Relaxed structures: BaSr3Mg2Sb4

In BaSr3Mg2Sb4, a fraction x of the Sb atoms was replaced by As. Every composition used one cell of 10 atoms with 4 of these sites, and the atoms and the lattice relaxed.

BaSr3Mg2Sb4 (Cm), relaxed in LDA (VASP):
{"group": "Cm", "cell": {"a": 17.35, "b": 4.72, "c": 8.129, "beta": 90.47}, "sites": [["Ba", "2a", 0.4649, 0.5, 0.0001], ["Mg", "2a", 0.0952, 0.5, 0.8515], ["Mg", "2a", 0.4064, 0, 0.3505], ["Sb", "2a", 0.0657, 0.5, 0.2153], ["Sb", "2a", 0.1733, 0, 0.7689], ["Sb", "2a", 0.3249, 0.5, 0.2723], ["Sb", "2a", 0.437, 0, 0.7005], ["Sr", "2a", 0.0338, 0, 0.5021], ["Sr", "2a", 0.2035, 0, 0.1674], ["Sr", "2a", 0.2954, 0.5, 0.6632]]}

BaSr3Mg2Sb4 (Cm), relaxed in MS1 (VASP):
{"group": "Cm", "cell": {"a": 17.845, "b": 4.813, "c": 8.384, "beta": 90.44}, "sites": [["Ba", "2a", 0.0359, 0, 0.999], ["Mg", "2a", 0.0927, 0.5, 0.6477], ["Mg", "2a", 0.4057, 0, 0.1481], ["Sb", "2a", 0.062, 0.5, 0.3009], ["Sb", "2a", 0.1732, 0, 0.7255], ["Sb", "2a", 0.3283, 0.5, 0.2285], ["Sb", "2a", 0.4356, 0, 0.7877], ["Sr", "2a", 0.2051, 0, 0.339], ["Sr", "2a", 0.2961, 0.5, 0.8344], ["Sr", "2a", 0.4654, 0.5, 0.4975]]}

BaSr3Mg2Sb4 (Cm), relaxed in r2SCAN+SOC (our DFT code):
{"group": "Cm", "cell": {"a": 17.761, "b": 4.794, "c": 8.363, "beta": 90.47}, "sites": [["Ba", "2a", 0.0364, 0, 0], ["Mg", "2a", 0.0936, 0.5, 0.647], ["Mg", "2a", 0.4048, 0, 0.1481], ["Sb", "2a", 0.0617, 0.5, 0.3019], ["Sb", "2a", 0.1738, 0, 0.7249], ["Sb", "2a", 0.3279, 0.5, 0.2284], ["Sb", "2a", 0.4355, 0, 0.7868], ["Sr", "2a", 0.2046, 0, 0.339], ["Sr", "2a", 0.2966, 0.5, 0.8341], ["Sr", "2a", 0.465, 0.5, 0.498]]}

BaSr3Mg2Sb4 (Cm), relaxed in HISS (our DFT code):
{"group": "Cm", "cell": {"a": 17.735, "b": 4.78, "c": 8.358, "beta": 90.43}, "sites": [["Ba", "2a", 0.0362, 0, 0.0002], ["Mg", "2a", 0.0931, 0.5, 0.6472], ["Mg", "2a", 0.4053, 0, 0.148], ["Sb", "2a", 0.0616, 0.5, 0.3017], ["Sb", "2a", 0.1732, 0, 0.7245], ["Sb", "2a", 0.3285, 0.5, 0.2276], ["Sb", "2a", 0.4357, 0, 0.7874], ["Sr", "2a", 0.2049, 0, 0.3391], ["Sr", "2a", 0.2964, 0.5, 0.8341], ["Sr", "2a", 0.465, 0.5, 0.4982]]}

BaSr3Mg2Sb4 (Cm), relaxed in HSE06 (our DFT code):
{"group": "Cm", "cell": {"a": 17.732, "b": 4.786, "c": 8.358, "beta": 90.46}, "sites": [["Ba", "2a", 0.4639, 0.5, 0.0003], ["Mg", "2a", 0.0948, 0.5, 0.852], ["Mg", "2a", 0.4068, 0, 0.3528], ["Sb", "2a", 0.0646, 0.5, 0.2131], ["Sb", "2a", 0.1719, 0, 0.7718], ["Sb", "2a", 0.3265, 0.5, 0.275], ["Sb", "2a", 0.4381, 0, 0.6988], ["Sr", "2a", 0.0347, 0, 0.5022], ["Sr", "2a", 0.2035, 0, 0.1655], ["Sr", "2a", 0.2951, 0.5, 0.6604]]}

BaSr3Mg2Sb4 (Cm), relaxed in vdW-DF (SIESTA):
{"group": "Cm", "cell": {"a": 18.109, "b": 4.868, "c": 8.485, "beta": 90.43}, "sites": [["Ba", "2a", 0.036, 0, 0.9979], ["Mg", "2a", 0.0934, 0.5, 0.6469], ["Mg", "2a", 0.4049, 0, 0.148], ["Sb", "2a", 0.0632, 0.5, 0.299], ["Sb", "2a", 0.1749, 0, 0.7277], ["Sb", "2a", 0.327, 0.5, 0.2309], ["Sb", "2a", 0.4343, 0, 0.7837], ["Sr", "2a", 0.2047, 0, 0.342], ["Sr", "2a", 0.2967, 0.5, 0.8366], ["Sr", "2a", 0.4649, 0.5, 0.4957]]}

BaSr3Mg2Sb3As (Cm), relaxed in PBEsol (our DFT code):
{"group": "Cm", "cell": {"a": 17.19, "b": 4.651, "c": 8.253, "beta": 90.24}, "sites": [["As", "2a", 0.3307, 0.5, 0.7748], ["Ba", "2a", 0.0373, 0, 0.0025], ["Mg", "2a", 0.0928, 0.5, 0.3555], ["Mg", "2a", 0.4021, 0, 0.8502], ["Sb", "2a", 0.063, 0.5, 0.7012], ["Sb", "2a", 0.1779, 0, 0.278], ["Sb", "2a", 0.4327, 0, 0.2137], ["Sr", "2a", 0.2115, 0, 0.6645], ["Sr", "2a", 0.2948, 0.5, 0.1429], ["Sr", "2a", 0.4573, 0.5, 0.5085]]}

BaSr3Mg2Sb3As (Cm), relaxed in HSE06 (our DFT code):
{"group": "Cm", "cell": {"a": 17.414, "b": 4.682, "c": 8.358, "beta": 90.17}, "sites": [["As", "2a", 0.3318, 0.5, 0.7767], ["Ba", "2a", 0.0375, 0, 0.0019], ["Mg", "2a", 0.0926, 0.5, 0.3561], ["Mg", "2a", 0.4022, 0, 0.8502], ["Sb", "2a", 0.0621, 0.5, 0.6995], ["Sb", "2a", 0.1766, 0, 0.2788], ["Sb", "2a", 0.4336, 0, 0.2126], ["Sr", "2a", 0.2113, 0, 0.6634], ["Sr", "2a", 0.2952, 0.5, 0.1441], ["Sr", "2a", 0.4571, 0.5, 0.5084]]}

BaSr3Mg2Sb2As2 (Cm), relaxed in PBEsol (our DFT code):
{"group": "Cm", "cell": {"a": 16.855, "b": 4.554, "c": 8.227, "beta": 90.75}, "sites": [["As", "2a", 0.1737, 0, 0.7208], ["As", "2a", 0.3276, 0.5, 0.222], ["Ba", "2a", 0.0442, 0, 0.9929], ["Mg", "2a", 0.0966, 0.5, 0.6458], ["Mg", "2a", 0.4016, 0, 0.1454], ["Sb", "2a", 0.0651, 0.5, 0.2999], ["Sb", "2a", 0.4318, 0, 0.7837], ["Sr", "2a", 0.2137, 0, 0.3573], ["Sr", "2a", 0.2883, 0.5, 0.8507], ["Sr", "2a", 0.4574, 0.5, 0.4897]]}

BaSr3Mg2Sb2As2 (Cm), relaxed in LDA (VASP):
{"group": "Cm", "cell": {"a": 16.673, "b": 4.513, "c": 8.15, "beta": 90.8}, "sites": [["As", "2a", 0.1739, 0, 0.7207], ["As", "2a", 0.3274, 0.5, 0.222], ["Ba", "2a", 0.0444, 0, 0.9933], ["Mg", "2a", 0.0967, 0.5, 0.6462], ["Mg", "2a", 0.4015, 0, 0.1454], ["Sb", "2a", 0.0652, 0.5, 0.3002], ["Sb", "2a", 0.4316, 0, 0.7834], ["Sr", "2a", 0.2139, 0, 0.3566], ["Sr", "2a", 0.2882, 0.5, 0.8503], ["Sr", "2a", 0.4573, 0.5, 0.4901]]}

BaSr3Mg2Sb2As2 (Cm), relaxed in MS1 (VASP):
{"group": "Cm", "cell": {"a": 17.184, "b": 4.604, "c": 8.35, "beta": 90.66}, "sites": [["As", "2a", 0.1725, 0, 0.7199], ["As", "2a", 0.3288, 0.5, 0.2213], ["Ba", "2a", 0.0442, 0, 0.9925], ["Mg", "2a", 0.0967, 0.5, 0.6454], ["Mg", "2a", 0.4017, 0, 0.1462], ["Sb", "2a", 0.0641, 0.5, 0.3007], ["Sb", "2a", 0.433, 0, 0.7858], ["Sr", "2a", 0.2132, 0, 0.3563], ["Sr", "2a", 0.2886, 0.5, 0.8502], ["Sr", "2a", 0.4572, 0.5, 0.4899]]}

BaSr3Mg2Sb2As2 (Cm), relaxed in r2SCAN+SOC (our DFT code):
{"group": "Cm", "cell": {"a": 17.097, "b": 4.588, "c": 8.333, "beta": 90.74}, "sites": [["As", "2a", 0.1714, 0, 0.7791], ["As", "2a", 0.3272, 0.5, 0.2808], ["Ba", "2a", 0.4551, 0.5, 0.0064], ["Mg", "2a", 0.0989, 0.5, 0.8541], ["Mg", "2a", 0.4028, 0, 0.3553], ["Sb", "2a", 0.0672, 0.5, 0.2147], ["Sb", "2a", 0.4361, 0, 0.6978], ["Sr", "2a", 0.0432, 0, 0.5095], ["Sr", "2a", 0.2111, 0, 0.1504], ["Sr", "2a", 0.287, 0.5, 0.6435]]}

BaSr3Mg2Sb2As2 (Cm), relaxed in HISS (our DFT code):
{"group": "Cm", "cell": {"a": 17.083, "b": 4.576, "c": 8.317, "beta": 90.64}, "sites": [["As", "2a", 0.1708, 0, 0.7793], ["As", "2a", 0.3276, 0.5, 0.2808], ["Ba", "2a", 0.4556, 0.5, 0.0065], ["Mg", "2a", 0.0984, 0.5, 0.854], ["Mg", "2a", 0.4032, 0, 0.355], ["Sb", "2a", 0.067, 0.5, 0.2143], ["Sb", "2a", 0.4361, 0, 0.6982], ["Sr", "2a", 0.043, 0, 0.5094], ["Sr", "2a", 0.2112, 0, 0.1504], ["Sr", "2a", 0.287, 0.5, 0.6437]]}

BaSr3Mg2Sb2As2 (Cm), relaxed in HSE06 (our DFT code):
{"group": "Cm", "cell": {"a": 17.079, "b": 4.584, "c": 8.323, "beta": 90.69}, "sites": [["As", "2a", 0.1713, 0, 0.779], ["As", "2a", 0.3273, 0.5, 0.2805], ["Ba", "2a", 0.4556, 0.5, 0.0068], ["Mg", "2a", 0.0984, 0.5, 0.8541], ["Mg", "2a", 0.4033, 0, 0.355], ["Sb", "2a", 0.0673, 0.5, 0.2147], ["Sb", "2a", 0.4358, 0, 0.6987], ["Sr", "2a", 0.0429, 0, 0.5098], ["Sr", "2a", 0.2112, 0, 0.15], ["Sr", "2a", 0.2869, 0.5, 0.6431]]}

BaSr3Mg2Sb2As2 (Cm), relaxed in vdW-DF (SIESTA):
{"group": "Cm", "cell": {"a": 17.433, "b": 4.675, "c": 8.449, "beta": 90.62}, "sites": [["As", "2a", 0.1741, 0, 0.7215], ["As", "2a", 0.3277, 0.5, 0.2229], ["Ba", "2a", 0.0438, 0, 0.9917], ["Mg", "2a", 0.0968, 0.5, 0.6456], ["Mg", "2a", 0.4016, 0, 0.1461], ["Sb", "2a", 0.0653, 0.5, 0.2998], ["Sb", "2a", 0.4316, 0, 0.7826], ["Sr", "2a", 0.213, 0, 0.358], ["Sr", "2a", 0.2888, 0.5, 0.8515], ["Sr", "2a", 0.4571, 0.5, 0.4884]]}

BaSr3Mg2SbAs3 (Cm), relaxed in PBEsol (our DFT code):
{"group": "Cm", "cell": {"a": 16.703, "b": 4.493, "c": 8.086, "beta": 90.03}, "sites": [["As", "2a", 0.0634, 0.5, 0.2094], ["As", "2a", 0.1721, 0, 0.779], ["As", "2a", 0.3238, 0.5, 0.2783], ["Ba", "2a", 0.4597, 0.5, 0.011], ["Mg", "2a", 0.0981, 0.5, 0.8618], ["Mg", "2a", 0.4048, 0, 0.3488], ["Sb", "2a", 0.4376, 0, 0.698], ["Sr", "2a", 0.0455, 0, 0.4994], ["Sr", "2a", 0.2058, 0, 0.1552], ["Sr", "2a", 0.2892, 0.5, 0.651]]}

BaSr3Mg2SbAs3 (Cm), relaxed in HSE06 (our DFT code):
{"group": "Cm", "cell": {"a": 16.91, "b": 4.525, "c": 8.176, "beta": 90.0}, "sites": [["As", "2a", 0.1749, 0, 0.7205], ["As", "2a", 0.3292, 0.5, 0.2201], ["As", "2a", 0.4371, 0, 0.7916], ["Ba", "2a", 0.0402, 0, 0.9892], ["Mg", "2a", 0.0952, 0.5, 0.6502], ["Mg", "2a", 0.4021, 0, 0.139], ["Sb", "2a", 0.0619, 0.5, 0.303], ["Sr", "2a", 0.2105, 0, 0.3489], ["Sr", "2a", 0.2943, 0.5, 0.8447], ["Sr", "2a", 0.4547, 0.5, 0.5009]]}

BaSr3Mg2As4 (Cm), relaxed in r2SCAN+SOC (our DFT code):
{"group": "Cm", "cell": {"a": 16.709, "b": 4.468, "c": 8.009, "beta": 90.73}, "sites": [["As", "2a", 0.0608, 0.5, 0.2062], ["As", "2a", 0.1732, 0, 0.7783], ["As", "2a", 0.3257, 0.5, 0.2818], ["As", "2a", 0.4427, 0, 0.6907], ["Ba", "2a", 0.4563, 0.5, 0.9996], ["Mg", "2a", 0.0962, 0.5, 0.8535], ["Mg", "2a", 0.4055, 0, 0.3578], ["Sr", "2a", 0.0412, 0, 0.5026], ["Sr", "2a", 0.2028, 0, 0.1638], ["Sr", "2a", 0.2956, 0.5, 0.6574]]}

BaSr3Mg2As4 (Cm), relaxed in HISS (our DFT code):
{"group": "Cm", "cell": {"a": 16.699, "b": 4.458, "c": 7.993, "beta": 90.64}, "sites": [["As", "2a", 0.0576, 0.5, 0.3085], ["As", "2a", 0.1738, 0, 0.7186], ["As", "2a", 0.3274, 0.5, 0.2218], ["As", "2a", 0.4391, 0, 0.7936], ["Ba", "2a", 0.0429, 0, 0.0001], ["Mg", "2a", 0.0942, 0.5, 0.6425], ["Mg", "2a", 0.4041, 0, 0.1466], ["Sr", "2a", 0.2046, 0, 0.3428], ["Sr", "2a", 0.297, 0.5, 0.8364], ["Sr", "2a", 0.4593, 0.5, 0.4973]]}

BaSr3Mg2As4 (Cm), relaxed in HSE06 (our DFT code):
{"group": "Cm", "cell": {"a": 16.715, "b": 4.467, "c": 8.005, "beta": 90.66}, "sites": [["As", "2a", 0.0578, 0.5, 0.308], ["As", "2a", 0.1741, 0, 0.719], ["As", "2a", 0.327, 0.5, 0.2222], ["As", "2a", 0.439, 0, 0.7934], ["Ba", "2a", 0.043, 0, 0.9996], ["Mg", "2a", 0.0943, 0.5, 0.6425], ["Mg", "2a", 0.404, 0, 0.1464], ["Sr", "2a", 0.2046, 0, 0.3434], ["Sr", "2a", 0.297, 0.5, 0.8369], ["Sr", "2a", 0.4593, 0.5, 0.4968]]}

BaSr3Mg2As4 (Cm), relaxed in vdW-DF (SIESTA):
{"group": "Cm", "cell": {"a": 17.062, "b": 4.552, "c": 8.148, "beta": 90.64}, "sites": [["As", "2a", 0.059, 0.5, 0.3065], ["As", "2a", 0.1754, 0, 0.7204], ["As", "2a", 0.326, 0.5, 0.224], ["As", "2a", 0.4378, 0, 0.7906], ["Ba", "2a", 0.0429, 0, 0.998], ["Mg", "2a", 0.0945, 0.5, 0.6427], ["Mg", "2a", 0.4036, 0, 0.1469], ["Sr", "2a", 0.2047, 0, 0.3454], ["Sr", "2a", 0.2971, 0.5, 0.8387], ["Sr", "2a", 0.4591, 0.5, 0.495]]}
